Relaxed structures: P63/mmc AlTi4N3(0001) on P213 ZrOS(110)

12 cells of AlTi4N3(0001) on 2 of ZrOS(110), with [11-20] along [001]; the film is strained by +4.3% and −4.2% in the plane and +0.2% along its normal. The learned potential PET-MAD placed the film on the substrate, for up to three pairs of terminations. DFT then relaxed up to 6 Å on each side of the interface, with the rest of the substrate held and the rest of the film rigid, and the same atoms of each slab alone.

The interface (12 Al, 36 N, 40 O, 40 S, 48 Ti and 40 Zr atoms), relaxed in r2SCAN+rVV10:
216
Lattice="5.708 0 0 0 16.1447 0 0 0 44.8" pbc="T T F"
S 5.125 6.307 7.205
S 5.125 14.38 7.205
S 0.274 2.587 7.698
S 0.274 10.659 7.698
O 2.346 5.165 7.976
O 2.346 13.237 7.976
Zr 4.727 0.52 8.224
Zr 4.727 8.592 8.224
O 3.213 1.991 8.517
Zr 3.85 4.045 8.536
O 3.213 10.063 8.517
Zr 3.85 12.117 8.536
Zr 1.07 5.971 9.248
O 0.639 8.054 9.246
Zr 1.07 14.044 9.248
O 0.639 16.126 9.246
O 5.167 4.804 9.913
O 5.167 12.876 9.913
Zr 1.822 1.511 9.951
S 3.314 7.425 10.002
Zr 1.822 9.584 9.951
S 3.314 15.497 10.002
S 2.386 4.021 10.645
S 2.386 12.093 10.645
S 5.21 2.026 11.253
S 5.21 10.098 11.253
O 2.308 1.268 11.967
Zr 4.704 4.633 11.96
S 0.479 6.715 11.962
O 2.308 9.341 11.967
Zr 4.704 12.706 11.96
S 0.479 14.788 11.962
Zr 3.876 0 12.535
Zr 3.876 8.072 12.535
O 3.394 6.054 12.727
O 3.394 14.127 12.727
O 0.54 4.036 13.217
O 0.54 12.108 13.217
Zr 1.022 2.018 13.409
Zr 1.022 10.09 13.409
O 5.168 0.764 13.981
S 3.327 3.367 13.981
Zr 1.832 5.482 13.981
O 5.168 8.836 13.981
S 3.327 11.44 13.981
Zr 1.832 13.554 13.981
S 2.381 0 14.65
S 2.381 8.072 14.65
S 5.235 6.054 15.331
S 5.235 14.127 15.331
Zr 4.686 0.572 15.999
S 0.473 2.687 15.999
O 2.314 5.291 15.999
Zr 4.686 8.645 15.999
S 0.473 10.759 15.999
O 2.314 13.363 15.999
Zr 3.876 4.036 16.572
Zr 3.876 12.108 16.572
O 3.394 2.018 16.763
O 3.394 10.09 16.763
O 0.54 0 17.254
O 0.54 8.072 17.254
Zr 1.022 6.054 17.445
Zr 1.022 14.127 17.445
Zr 1.832 1.446 18.017
O 5.168 4.8 18.017
S 3.327 7.404 18.017
Zr 1.832 9.518 18.017
O 5.168 12.872 18.017
S 3.327 15.476 18.017
S 2.381 4.036 18.686
S 2.381 12.108 18.686
S 5.235 2.018 19.367
S 5.235 10.09 19.367
O 2.314 1.254 20.036
Zr 4.686 4.609 20.036
S 0.473 6.723 20.036
O 2.314 9.327 20.036
Zr 4.686 12.681 20.036
S 0.473 14.795 20.036
Zr 3.876 0 20.608
Zr 3.876 8.072 20.608
O 3.394 6.054 20.799
O 3.394 14.127 20.799
O 0.54 4.036 21.29
O 0.54 12.108 21.29
Zr 1.019 2.03 21.469
Zr 1.035 10.119 21.454
O 5.159 0.757 22.048
S 3.339 3.351 22.039
O 5.203 8.811 22.007
S 3.343 11.441 22.031
Zr 1.87 5.428 22.07
Zr 1.843 13.542 22.066
S 2.351 0.019 22.79
S 2.382 8.067 22.751
S 5.229 14.157 23.367
S 5.308 5.976 23.561
S 0.471 2.704 24.034
O 2.498 5.305 24.044
Zr 4.67 8.695 23.971
S 0.453 10.845 23.978
Zr 4.687 0.567 24.08
O 2.319 13.333 24.071
Zr 3.929 12.17 24.68
O 3.552 2.113 24.838
O 3.507 10.143 24.776
Zr 3.989 4.114 24.852
O 0.461 8.148 25.185
Zr 1.354 6.332 25.457
Zr 0.971 14.162 25.489
O 0.332 -0.001 25.653
Zr 1.856 1.43 25.79
Zr 1.799 9.547 25.797
S 3.231 15.447 26.04
O 5.016 13.093 26.161
S 3.462 7.418 26.336
S 1.875 4.079 26.541
S 2.088 11.922 26.667
O 4.737 4.351 26.828
Ti 3.41 5.323 28.122
Ti 0.511 0.032 28.225
Ti 4.819 2.745 28.235
Ti 0.525 5.297 28.228
Ti 4.871 13.435 28.158
Ti 3.358 0.093 28.326
Ti 1.999 7.995 28.319
Ti 4.863 8.038 28.254
Ti 0.602 10.734 28.348
Ti 1.938 2.661 28.401
Ti 3.413 10.774 28.395
Ti 1.977 13.5 28.424
N 0.553 7.115 29.411
N 3.431 7.142 29.425
N 4.851 9.825 29.42
N 0.554 12.566 29.436
N 4.819 15.225 29.356
N 1.955 15.294 29.418
N 0.502 1.778 29.459
N 3.404 1.813 29.46
N 4.812 4.449 29.455
N 1.972 4.504 29.466
N 1.997 9.839 29.475
N 3.433 12.557 29.452
Ti 1.954 0.848 30.643
Ti 4.815 0.868 30.629
Ti 3.399 3.549 30.642
Ti 1.983 6.229 30.615
Ti 4.827 6.235 30.608
Ti 0.558 8.938 30.628
Ti 3.424 8.946 30.645
Ti 4.846 11.643 30.64
Ti 3.417 14.324 30.628
Ti 0.538 14.358 30.625
Ti 0.537 3.542 30.652
Ti 1.986 11.629 30.676
N 1.969 2.665 31.905
N 4.826 2.663 31.897
N 0.55 5.349 31.888
N 3.404 5.346 31.893
N 1.984 8.032 31.899
N 4.839 8.023 31.888
N 0.554 10.724 31.903
N 3.413 10.733 31.904
N 1.977 13.439 31.901
N 4.83 13.421 31.896
N 0.541 16.115 31.906
N 3.396 16.114 31.901
Ti 0.549 1.76 33.15
Ti 3.403 1.76 33.15
Ti 1.976 4.451 33.15
Ti 4.83 4.451 33.15
Ti 0.549 7.142 33.15
Ti 3.403 7.142 33.15
Ti 1.976 9.833 33.15
Ti 4.83 9.833 33.15
Ti 0.549 12.524 33.15
Ti 3.403 12.524 33.15
Ti 1.976 15.214 33.15
Ti 4.83 15.214 33.15
N 1.978 0.847 34.349
N 4.832 0.847 34.349
N 0.551 3.538 34.349
N 3.405 3.538 34.349
N 1.978 6.228 34.349
N 4.832 6.228 34.349
N 0.551 8.919 34.349
N 3.405 8.919 34.349
N 1.978 11.61 34.349
N 4.832 11.61 34.349
N 0.551 14.301 34.349
N 3.405 14.301 34.349
Ti 1.978 2.623 35.496
Ti 4.832 2.623 35.496
Ti 0.551 5.314 35.496
Ti 3.405 5.314 35.496
Ti 1.978 8.005 35.496
Ti 4.832 8.005 35.496
Ti 0.551 10.696 35.496
Ti 3.405 10.696 35.496
Ti 1.978 13.387 35.496
Ti 4.832 13.387 35.496
Ti 0.551 16.078 35.496
Ti 3.405 16.078 35.496
Al 0.551 1.661 37.715
Al 3.405 1.661 37.715
Al 1.978 4.352 37.715
Al 4.832 4.352 37.715
Al 0.551 7.043 37.715
Al 3.405 7.043 37.715
Al 1.978 9.733 37.715
Al 4.832 9.733 37.715
Al 0.551 12.424 37.715
Al 3.405 12.424 37.715
Al 1.978 15.115 37.715
Al 4.832 15.115 37.715

The strained slab of P63/mmc AlTi4N3(0001) alone (12 Al, 36 N and 48 Ti atoms), relaxed in r2SCAN+rVV10:
96
Lattice="5.708 0 0 0 16.1447 0 0 0 23.04" pbc="T T F"
Ti 2.002 2.668 6.83
Ti 4.856 2.668 6.83
Ti 0.576 5.359 6.83
Ti 3.429 5.359 6.83
Ti 2.002 8.05 6.83
Ti 4.856 8.05 6.83
Ti 0.576 10.741 6.83
Ti 3.429 10.741 6.83
Ti 2.002 13.431 6.83
Ti 4.856 13.431 6.83
Ti 0.576 16.122 6.83
Ti 3.429 16.122 6.83
N 0.576 1.761 7.941
N 3.429 1.761 7.941
N 2.002 4.452 7.941
N 4.856 4.452 7.941
N 0.576 7.143 7.941
N 3.429 7.143 7.941
N 2.002 9.834 7.941
N 4.856 9.834 7.941
N 0.576 12.525 7.941
N 3.429 12.524 7.941
N 2.002 15.215 7.941
N 4.856 15.215 7.941
Ti 2.002 0.848 9.149
Ti 4.856 0.848 9.149
Ti 0.575 3.538 9.149
Ti 3.429 3.538 9.149
Ti 2.002 6.229 9.149
Ti 4.856 6.229 9.149
Ti 0.575 8.92 9.149
Ti 3.429 8.92 9.149
Ti 2.002 11.611 9.149
Ti 4.856 11.611 9.149
Ti 0.575 14.302 9.149
Ti 3.429 14.302 9.149
N 2.002 2.643 10.418
N 4.856 2.643 10.418
N 0.575 5.334 10.418
N 3.429 5.334 10.418
N 2.002 8.025 10.418
N 4.856 8.024 10.418
N 0.575 10.715 10.418
N 3.429 10.715 10.418
N 2.002 13.406 10.418
N 4.856 13.406 10.418
N 0.575 16.097 10.418
N 3.429 16.097 10.418
Ti 0.575 1.748 11.662
Ti 3.429 1.748 11.662
Ti 2.002 4.439 11.662
Ti 4.856 4.439 11.662
Ti 0.575 7.13 11.662
Ti 3.429 7.13 11.662
Ti 2.002 9.82 11.662
Ti 4.856 9.82 11.662
Ti 0.575 12.511 11.662
Ti 3.429 12.511 11.662
Ti 2.002 15.202 11.662
Ti 4.856 15.202 11.662
N 2.004 0.834 12.862
N 4.858 0.834 12.862
N 0.577 3.525 12.862
N 3.431 3.525 12.862
N 2.004 6.216 12.862
N 4.858 6.216 12.862
N 0.577 8.907 12.862
N 3.431 8.907 12.862
N 2.004 11.597 12.862
N 4.858 11.597 12.862
N 0.577 14.288 12.862
N 3.431 14.288 12.862
Ti 2.004 2.611 14.008
Ti 4.858 2.611 14.008
Ti 0.577 5.302 14.008
Ti 3.431 5.302 14.008
Ti 2.004 7.993 14.008
Ti 4.858 7.993 14.008
Ti 0.577 10.684 14.008
Ti 3.431 10.684 14.008
Ti 2.004 13.374 14.008
Ti 4.858 13.374 14.008
Ti 0.577 16.065 14.008
Ti 3.431 16.065 14.008
Al 0.577 1.649 16.228
Al 3.431 1.649 16.228
Al 2.004 4.339 16.228
Al 4.858 4.339 16.228
Al 0.577 7.03 16.228
Al 3.431 7.03 16.228
Al 2.004 9.721 16.228
Al 4.858 9.721 16.228
Al 0.577 12.412 16.228
Al 3.431 12.412 16.228
Al 2.004 15.102 16.228
Al 4.858 15.102 16.228
